Relaxed crystal structures

Sr4PdO6 (R-3c), relaxed in r2SCAN:
{"group": "R-3c", "cell": {"a": 9.724, "c": 11.901}, "sites": [["Sr", "6a", 0, 0, 0.25], ["Sr", "18e", 0.3696, 0, 0.25], ["Pd", "6b", 0, 0, 0], ["O", "36f", 0.0271, 0.1848, 0.4004]]}

Sr4PtO6 (R-3c), relaxed in r2SCAN:
{"group": "R-3c", "cell": {"a": 9.749, "c": 11.913}, "sites": [["Sr", "6a", 0, 0, 0.25], ["Sr", "18e", 0.368, 0, 0.25], ["Pt", "6b", 0, 0, 0], ["O", "36f", 0.0272, 0.1852, 0.4]]}

Ba4ZrO6 (R-3c), relaxed in r2SCAN:
{"group": "R-3c", "cell": {"a": 10.412, "c": 12.926}, "sites": [["Ba", "6a", 0, 0, 0.25], ["Ba", "18e", 0.3611, 0, 0.25], ["Zr", "6b", 0, 0, 0], ["O", "36f", 0.0234, 0.1772, 0.4036]]}

Ca4GeO6 (R-3c), relaxed in r2SCAN:
{"group": "R-3c", "cell": {"a": 9.203, "c": 11.121}, "sites": [["Ca", "6a", 0, 0, 0.25], ["Ca", "18e", 0.3619, 0, 0.25], ["Ge", "6b", 0, 0, 0], ["O", "36f", 0.0288, 0.1839, 0.3998]]}

Ba4TiO6 (R-3c), relaxed in r2SCAN:
{"group": "R-3c", "cell": {"a": 10.206, "c": 12.78}, "sites": [["Ba", "6a", 0, 0, 0.25], ["Ba", "18e", 0.3676, 0, 0.25], ["Ti", "6b", 0, 0, 0], ["O", "36f", 0.0206, 0.1706, 0.4083]]}

Ba4SnO6 (R-3c), relaxed in r2SCAN:
{"group": "R-3c", "cell": {"a": 10.37, "c": 12.844}, "sites": [["Ba", "6a", 0, 0, 0.25], ["Ba", "18e", 0.3628, 0, 0.25], ["Sn", "6b", 0, 0, 0], ["O", "36f", 0.0225, 0.1775, 0.4043]]}
